Relaxed point defects in Na2MgSnSi4O12 (C2)

Each is one defect in a periodic cell, named by the atoms that it adds and removes. Nearby atoms may have rearranged, and its site needn't be the most stable one. Unless it was free, the lattice is the bulk crystal's, which may come from another functional.

F in place of one O atom (FMg4Na8O47Si16Sn4, charge -1), loosely relaxed in r2SCAN:
80
Lattice="-9.7543 0 -0.0002 -1.6105 8.9186 5.0804 1.6105 8.9186 -5.0804" pbc="T T T"
O 0.307 9.639 -4.532
O -2.185 8.966 -3.945
O -5.131 8.82 -3.742
O -7.621 8.231 -3.075
O -2.607 6.671 -2.857
O -7.476 11.123 -2.853
Na 0.804 6.259 -2.573
Si -6.066 8.147 -2.587
Si -1.235 12.564 -2.578
Sn -4.066 5.303 -2.531
Si -2.052 8.141 -2.529
Sn -8.932 9.759 -2.544
Na -4.102 10.794 -2.527
Si -6.935 12.609 -2.51
O -5.53 6.677 -2.229
O -0.611 11.116 -2.206
O -5.393 3.79 -2.025
O -0.499 8.222 -2.04
O -5.405 12.682 -2.004
O -7.982 4.31 -1.425
O -2.979 8.846 -1.384
O -7.893 13.279 -1.348
O -1.092 4.547 -1.16
O -5.941 8.984 -1.176
O -1.126 13.396 -1.16
O -8.437 9.62 -0.562
O -3.573 5.21 -0.536
O -3.398 2.2 -0.408
O -8.341 6.674 -0.36
O -3.602 14.06 -0.351
O -3.459 11.148 -0.278
O -8.259 15.671 -0.318
Na -9.684 11.677 -0.055
Na -4.896 16.026 -0.053
Si -6.851 0.83 -0.037
Si -2.854 0.781 -0.002
Na -0.04 2.718 0.022
Mg -4.874 3.528 0.024
Si -7.799 5.223 -0.033
Si -2.014 5.285 -0.006
Na -5.046 7.093 0.044
Mg -0.009 7.991 -0.025
Si -6.886 9.697 -0.015
Si -2.862 9.731 0.008
Mg -4.887 12.462 -0.012
Si -7.737 14.223 0.01
Si -2.035 14.165 0
Mg -9.72 16.912 0.015
O -6.31 2.253 0.32
O -1.471 6.73 0.308
O -6.355 11.134 0.349
O -1.434 15.608 0.282
O -6.251 5.088 0.352
O -1.316 9.7 0.54
O -6.198 14.103 0.568
O -8.723 4.498 1.145
O -3.767 8.91 1.16
O -8.689 13.525 1.17
O -6.775 8.73 1.341
O -1.884 4.364 1.366
O -1.832 13.276 1.405
O -9.304 8.354 1.941
O -4.346 3.608 1.967
O -4.383 12.678 2.041
O -9.015 11.167 2.129
F -3.373 6.67 2.304
Sn -5.748 5.459 2.514
Na -10.433 6.3 2.507
Si -7.797 8.125 2.496
Sn -10.496 9.897 2.523
Na -5.772 10.719 2.547
Si -2.827 12.622 2.518
Si -8.547 12.651 2.548
Si -3.455 8.242 2.603
O -7.611 6.606 2.897
O -2.291 11.144 2.877
O -1.97 8.417 3.147
O -4.537 8.723 3.705
O -7.549 9.033 3.858
O -10.012 9.73 4.525

F in place of one O atom (FMg4Na8O47Si16Sn4, atomic moments summing to 0.8 μB), loosely relaxed in r2SCAN:
80
Lattice="-9.7543 0 -0.0002 -1.6105 8.9186 5.0804 1.6105 8.9186 -5.0804" pbc="T T T"
O 0.302 9.647 -4.528
O -2.193 8.992 -3.923
O -5.137 8.815 -3.758
O -7.629 8.227 -3.08
O -2.614 6.681 -2.856
O -7.518 11.124 -2.874
Na 0.808 6.264 -2.561
Si -6.074 8.15 -2.595
Si -1.235 12.57 -2.577
Sn -4.07 5.311 -2.53
Si -2.059 8.148 -2.516
Sn 0.804 9.746 -2.538
Na -4.1 10.723 -2.544
Si -6.98 12.587 -2.489
O -5.533 6.684 -2.218
O -0.641 11.119 -2.198
O -5.394 3.799 -2.005
O -0.506 8.215 -2.024
O -5.439 12.61 -1.972
O -7.94 4.324 -1.363
O -2.978 8.858 -1.365
O -7.909 13.265 -1.323
O -1.087 4.548 -1.164
O -5.935 9.015 -1.201
O -1.127 13.451 -1.191
O -8.434 9.626 -0.559
O -3.58 5.213 -0.537
O -3.395 2.253 -0.352
O -3.609 14.102 -0.438
O -8.323 6.693 -0.335
O -3.38 11.23 -0.343
O -8.253 15.663 -0.332
Si -6.865 0.833 -0.046
Si -2.863 0.824 0.03
Na -0.018 2.718 0.006
Mg -4.879 3.531 0.007
Si -7.787 5.253 0.012
Si -2.018 5.282 -0.013
Na -4.963 7.157 0.025
Mg -0.013 7.981 -0.01
Si -6.879 9.705 -0.027
Si -2.83 9.799 -0.01
Na -9.682 11.682 -0.039
Mg -4.894 12.427 0.032
Si -7.748 14.218 0.034
Si -2.034 14.19 -0.016
Na -4.915 16.066 -0.013
Mg -9.73 16.909 0.002
O -6.343 2.267 0.318
O -1.493 6.729 0.333
O -1.46 15.633 0.28
O -6.358 11.14 0.359
O -6.226 5.15 0.465
O -1.289 9.697 0.539
O -6.199 14.097 0.57
O -8.704 4.536 1.198
O -3.783 9.088 1.161
O -8.701 13.533 1.2
O -6.738 8.737 1.325
O -1.9 4.363 1.363
O -1.865 13.292 1.379
O -4.374 3.65 1.982
O -9.263 8.29 1.973
O -4.382 12.68 2.037
F -3.822 6.825 2.173
O -9.032 11.168 2.161
Na -10.495 6.28 2.527
Si -7.73 8.136 2.493
Sn -10.49 9.851 2.52
Si -2.825 12.616 2.515
Sn -5.792 5.238 2.565
Si -3.524 8.361 2.577
Na -5.792 10.733 2.576
Si -8.551 12.647 2.575
O -7.353 6.64 2.904
O -2.275 11.137 2.862
O -2.014 8.336 3.084
O -4.572 8.817 3.71
O -7.542 9.051 3.855
O -10.031 9.695 4.513
